Relaxed surfaces of PrSnNaSe3 (Imm2)

Miller indices refer to the conventional cell with roughly a = 4.2 Å, b = 6.0 Å, c = 12.8 Å. A slab's termination, or an adsorbate's site, needn't be the most stable one. Unless it was free, the lattice is the bulk crystal's, which may come from another functional.

A (010) slab (5 Na, 5 Pr, 15 Se and 5 Sn atoms), relaxed in r2SCAN+rVV10:
30
Lattice="4.2483 0 0 0 12.9085 0 0 0 27.5253" pbc="T T F"
Se 2.124 2.027 7.749
Se 2.124 10.854 7.738
Na 0 4.209 7.836
Se 2.124 6.484 7.816
Sn 0 8.428 7.867
Pr 0 12.847 7.941
Sn 2.124 2.17 10.688
Pr 2.124 6.423 10.728
Se 0 8.557 10.699
Na 2.124 10.724 10.737
Se 0 0.071 10.784
Se 0 4.369 10.809
Pr 0 0.015 13.763
Se 2.124 2.061 13.763
Na 0 4.234 13.763
Se 2.124 6.555 13.763
Sn 0 8.587 13.763
Se 2.124 10.822 13.763
Se 0 0.071 16.742
Se 0 4.369 16.716
Sn 2.124 2.17 16.837
Pr 2.124 6.423 16.797
Se 0 8.557 16.826
Na 2.124 10.724 16.788
Pr 0 12.847 19.584
Na 0 4.209 19.689
Se 2.124 6.484 19.709
Sn 0 8.428 19.658
Se 2.124 2.027 19.776
Se 2.124 10.854 19.787

A (105) slab (5 Na, 5 Pr, 15 Se and 5 Sn atoms), relaxed in r2SCAN+rVV10 with the first 10 atoms held:
30
Lattice="5.9827 0 0 -2.9913 12.4281 0 0 0 25.8829" pbc="T T F"
Se 2.991 4.441 11.382
Na 0 4.503 11.484
Se 0 7.449 12.242
Sn 2.991 7.419 12.193
Se 2.991 10.305 12.851
Pr 0 10.353 12.93
Se 2.991 0.811 13.588
Na 0 0.873 13.69
Se 0 3.819 14.448
Sn 2.991 3.789 14.399
Se 2.991 2.414 7.86
Sn 0 2.458 7.979
Se 0 5.15 8.373
Pr 2.991 5.221 8.683
Se 2.991 8.068 9.298
Na 0 8.108 9.377
Se 0 11.034 10.027
Sn 2.991 10.79 10.07
Pr 2.991 1.509 10.632
Se 0 1.623 10.618
Se 2.991 6.677 15.142
Pr 0 6.774 15.31
Se 0 9.651 15.753
Na 2.991 9.749 15.891
Sn 2.991 0.125 16.385
Se 0 0.161 16.562
Pr 0 3.025 17.171
Se 2.991 2.978 17.19
Se 0 5.789 18.034
Na 2.991 5.808 17.983

A (103) slab (5 Na, 5 Pr, 15 Se and 5 Sn atoms), relaxed in r2SCAN+rVV10 with the first 6 atoms held:
30
Lattice="5.9827 0 0 -2.9913 9.07 0 0 0 27.7559" pbc="T T F"
Se 2.991 3.176 13.826
Se 0 6.201 13.828
Sn 2.991 0.217 13.889
Se 0 0.258 13.93
Pr 0 3.242 13.891
Na 2.991 6.286 13.911
Se 0 0.041 7.697
Pr 2.991 0.145 7.945
Se 2.991 3.021 7.86
Na 0 3.159 7.89
Se 0 6.23 7.864
Sn 2.991 6.298 7.89
Sn 2.991 3.133 10.631
Se 2.991 6.193 10.674
Se 2.991 0.102 10.78
Na 0 0.207 10.804
Pr 0 6.182 10.829
Se 0 3.222 10.917
Se 2.991 0.17 16.811
Pr 0 0.255 16.947
Se 0 3.2 16.944
Na 2.991 3.27 16.9
Se 2.991 6.316 16.893
Sn 0 6.359 16.919
Pr 2.991 6.244 19.746
Se 0 0.134 19.844
Sn 0 3.277 19.755
Na 2.991 0.377 19.876
Se 2.991 3.356 19.904
Se 0 6.267 19.87

A (001) slab (2 Na, 2 Pr, 6 Se and 2 Sn atoms), relaxed in r2SCAN+rVV10 with the first 4 atoms held:
12
Lattice="4.2483 0 0 0 5.9827 0 0 0 26.3487" pbc="T T F"
Se 0 2.991 11.995
Na 0 0 12.114
Sn 2.124 2.991 14.234
Se 2.124 0 14.292
Sn 0 0 7.836
Se 0 2.991 7.858
Se 2.124 0 9.673
Pr 2.124 2.991 9.944
Se 0 2.991 16.231
Pr 0 0 16.526
Na 2.124 2.991 18.385
Se 2.124 0 18.461
